Relaxed structures: R-3c AlF3(01-12) on P63mc ZnO(10-10)

2 cells of AlF3(01-12) on 3 of ZnO(10-10), with [01-1-1] along [0001]; the film is strained by +4.1% and +1.1% in the plane and −0.1% along its normal. The learned potential PET-MAD placed the film on the substrate, for up to three pairs of terminations. DFT then relaxed up to 6 Å on each side of the interface, with the rest of the substrate held and the rest of the film rigid, and the same atoms of each slab alone.

The interface (24 Al, 72 F, 48 O and 48 Zn atoms), relaxed in r2SCAN+rVV10:
192
Lattice="0 5.2019 0 -9.6961 0 0 0 0 56" pbc="T T F"
O -8.083 3.217 6.793
O -4.851 3.217 6.793
O -1.619 3.217 6.793
Zn -8.087 5.027 7.117
Zn -4.855 5.027 7.117
Zn -1.623 5.027 7.117
Zn -6.467 2.608 7.595
Zn -3.235 2.608 7.595
Zn -0.003 2.608 7.595
O -6.471 0.644 7.721
O -3.239 0.644 7.721
O -0.007 0.644 7.721
O -6.465 3.235 9.551
O -3.233 3.235 9.551
O -0.001 3.235 9.551
Zn -6.465 5.194 9.624
Zn -3.233 5.194 9.624
Zn -0.001 5.194 9.624
O -8.081 0.644 10.5
O -4.849 0.644 10.5
O -1.617 0.644 10.5
Zn -8.081 2.624 10.469
Zn -4.849 2.624 10.469
Zn -1.617 2.624 10.469
Zn -8.08 0.002 12.354
Zn -4.848 0.002 12.354
Zn -1.616 0.002 12.354
O -8.08 3.228 12.354
O -4.848 3.228 12.354
O -1.616 3.228 12.354
O -6.464 0.627 13.287
O -3.232 0.627 13.287
O 0 0.627 13.287
Zn -6.464 2.603 13.287
Zn -3.232 2.603 13.287
Zn 0 2.603 13.287
Zn -6.464 0.002 15.153
Zn -3.232 0.002 15.153
Zn 0 0.002 15.153
O -6.464 3.228 15.153
O -3.232 3.228 15.153
O 0 3.228 15.153
O -8.08 0.627 16.086
O -4.848 0.627 16.086
O -1.616 0.627 16.086
Zn -8.08 2.603 16.086
Zn -4.848 2.603 16.086
Zn -1.616 2.603 16.086
Zn -8.08 0.002 17.952
Zn -4.848 0.002 17.952
Zn -1.616 0.002 17.952
O -8.08 3.228 17.952
O -4.848 3.228 17.952
O -1.616 3.228 17.952
O -6.464 0.627 18.885
O -3.232 0.627 18.885
O 0 0.627 18.885
Zn -6.464 2.603 18.885
Zn -3.232 2.603 18.885
Zn 0 2.603 18.885
Zn -6.464 0.002 20.751
Zn -3.232 0.002 20.751
Zn 0 0.002 20.751
O -6.464 3.228 20.751
O -3.232 3.228 20.751
O 0 3.228 20.751
O -8.08 0.627 21.684
O -4.848 0.627 21.684
O -1.616 0.627 21.684
Zn -8.08 2.603 21.684
Zn -4.848 2.603 21.684
Zn -1.616 2.603 21.684
O -8.137 3.273 23.493
O -4.861 3.279 23.505
O -1.567 3.274 23.541
Zn -8.106 0.034 23.582
Zn -4.875 0.052 23.59
Zn -1.557 0.055 23.597
Zn -6.501 2.593 24.291
O -3.217 0.674 24.428
Zn -3.227 2.633 24.356
O -6.512 0.652 24.541
Zn -9.676 2.627 24.485
O -9.65 0.655 24.649
O -6.612 3.304 26.085
O -3.271 3.33 26.201
Zn -3.226 0.084 26.376
O -9.593 3.295 26.371
Zn -6.471 0.005 26.501
Zn -0.002 0.036 26.627
Zn -4.917 2.578 26.84
Zn -1.646 2.551 26.901
O -4.856 0.732 27.147
Zn -8.008 2.475 27.078
O -1.647 0.723 27.28
O -8.011 0.729 27.862
F -5.962 3.42 28.394
F -1.665 3.514 28.6
F -9.494 1.992 29.674
F -9.281 4.526 29.703
Al -8.156 0.74 29.783
F -4.501 1.948 29.783
F -4.284 4.565 29.812
Al -5.688 3.367 30.079
Al -0.909 3.372 30.131
F -7.023 2.124 30.207
Al -3.308 0.746 30.298
F -6.818 4.781 30.252
F -2.19 2.099 30.519
F -1.957 4.848 30.587
F -8.545 0.722 31.712
F -5.306 3.313 31.817
F -0.424 3.294 31.839
F -3.898 0.715 31.931
F -6.816 1.827 33.236
F -7.106 4.419 33.226
F -2.001 1.824 33.252
F -2.278 4.426 33.251
Al -8.177 0.658 33.486
Al -3.348 0.659 33.617
Al -5.768 3.262 33.574
Al -0.911 3.257 33.564
F -9.535 4.701 33.838
F -9.255 2.081 33.854
F -4.412 2.108 33.921
F -4.695 4.688 33.921
F -7.718 0.602 35.303
F -2.87 0.602 35.303
F -6.236 3.208 35.298
F -1.388 3.208 35.298
F -9.6 1.628 36.715
F -4.752 1.628 36.715
F -9.206 4.236 36.708
F -4.358 4.236 36.708
Al -8.188 0.516 37.029
Al -3.34 0.516 37.029
Al -5.769 3.115 37.031
Al -0.921 3.115 37.031
F -7.179 2.001 37.359
F -2.331 2.001 37.359
F -6.788 4.601 37.364
F -1.94 4.601 37.364
F -8.66 0.401 38.752
F -3.812 0.401 38.752
F -5.294 2.997 38.757
F -0.446 2.997 38.757
F -6.782 1.429 40.162
F -1.934 1.429 40.162
F -7.176 4.023 40.169
F -2.328 4.023 40.169
Al -8.194 0.308 40.485
Al -3.345 0.308 40.485
Al -5.764 2.911 40.483
Al -0.916 2.911 40.483
F -9.212 1.794 40.818
F -4.364 1.794 40.818
F -9.603 4.396 40.813
F -4.755 4.396 40.813
F -7.718 0.191 42.211
F -2.87 0.191 42.211
F -6.236 2.796 42.205
F -1.388 2.796 42.205
F -9.6 1.216 43.623
F -4.752 1.216 43.623
F -9.206 3.824 43.616
F -4.358 3.824 43.616
Al -5.769 2.706 43.904
Al -0.921 2.706 43.904
Al -8.194 0.104 43.981
Al -3.346 0.104 43.981
F -7.161 1.584 44.268
F -2.313 1.584 44.268
F -6.793 4.175 44.269
F -1.945 4.175 44.269
F -5.261 2.638 45.607
F -0.413 2.638 45.607
F -8.611 0.041 45.75
F -3.763 0.041 45.75
F -6.923 1.276 47.173
F -2.075 1.276 47.173
F -7.119 3.742 47.158
F -2.271 3.742 47.158
Al -5.763 2.609 47.267
Al -0.915 2.609 47.267
Al -8.223 0.001 47.602
Al -3.375 0.001 47.602
F -9.409 1.429 47.807
F -4.561 1.429 47.807
F -9.6 3.965 47.782
F -4.752 3.965 47.782
F -7.756 5.146 49.202
F -2.908 5.146 49.202

The strained slab of R-3c AlF3(01-12) alone (24 Al and 72 F atoms), relaxed in r2SCAN+rVV10:
96
Lattice="0 5.2019 0 -9.6961 0 0 0 0 34.56" pbc="T T F"
F -6.221 3.366 6.857
F -1.372 3.366 6.857
F -9.383 1.936 8.242
F -4.538 1.934 8.239
F -9.247 4.6 8.254
F -4.399 4.602 8.256
Al -5.748 3.337 8.45
Al -0.9 3.337 8.45
Al -8.207 0.73 8.766
Al -3.36 0.731 8.768
F -7.022 2.039 8.883
F -2.176 2.041 8.883
F -6.878 4.772 8.891
F -2.034 4.77 8.891
F -5.345 3.31 10.289
F -0.497 3.306 10.289
F -8.714 0.703 10.425
F -3.868 0.702 10.427
F -6.86 1.826 11.766
F -2.01 1.825 11.764
F -7.125 4.434 11.763
F -2.279 4.433 11.764
Al -8.202 0.656 12.131
Al -3.353 0.656 12.131
Al -5.777 3.258 12.053
Al -0.929 3.257 12.053
F -9.278 2.097 12.42
F -4.43 2.097 12.415
F -9.549 4.677 12.421
F -4.701 4.678 12.418
F -7.716 0.597 13.831
F -2.868 0.597 13.831
F -6.234 3.202 13.826
F -1.386 3.202 13.826
F -9.599 1.623 15.242
F -4.751 1.623 15.242
F -9.204 4.23 15.236
F -4.356 4.23 15.236
Al -8.187 0.51 15.556
Al -3.339 0.51 15.556
Al -5.768 3.109 15.559
Al -0.92 3.109 15.559
F -7.178 1.995 15.887
F -2.329 1.995 15.887
F -6.786 4.595 15.892
F -1.938 4.595 15.892
F -8.659 0.395 17.279
F -3.81 0.395 17.279
F -5.292 2.992 17.284
F -0.444 2.992 17.284
F -6.78 1.423 18.689
F -1.932 1.423 18.689
F -7.175 4.018 18.696
F -2.327 4.018 18.696
Al -8.192 0.303 19.013
Al -3.344 0.303 19.013
Al -5.763 2.905 19.01
Al -0.914 2.905 19.01
F -9.21 1.788 19.346
F -4.362 1.788 19.346
F -9.601 4.39 19.341
F -4.753 4.39 19.341
F -7.716 0.185 20.738
F -2.868 0.185 20.738
F -6.234 2.79 20.733
F -1.386 2.79 20.733
F -9.204 3.818 22.143
F -4.356 3.818 22.143
F -9.599 1.211 22.15
F -4.751 1.211 22.15
Al -5.767 2.7 22.431
Al -0.919 2.7 22.431
Al -8.192 0.098 22.508
Al -3.344 0.098 22.508
F -7.16 1.579 22.795
F -2.312 1.579 22.795
F -6.792 4.17 22.797
F -1.944 4.17 22.797
F -5.259 2.633 24.135
F -0.411 2.633 24.135
F -8.61 0.036 24.278
F -3.762 0.036 24.278
F -6.922 1.27 25.7
F -2.074 1.27 25.7
F -7.117 3.736 25.686
F -2.269 3.736 25.686
Al -5.761 2.604 25.795
Al -0.913 2.604 25.795
Al -8.221 5.197 26.13
Al -3.373 5.197 26.13
F -9.408 1.423 26.334
F -4.56 1.423 26.334
F -9.598 3.959 26.309
F -4.75 3.959 26.309
F -7.754 5.141 27.73
F -2.906 5.141 27.73
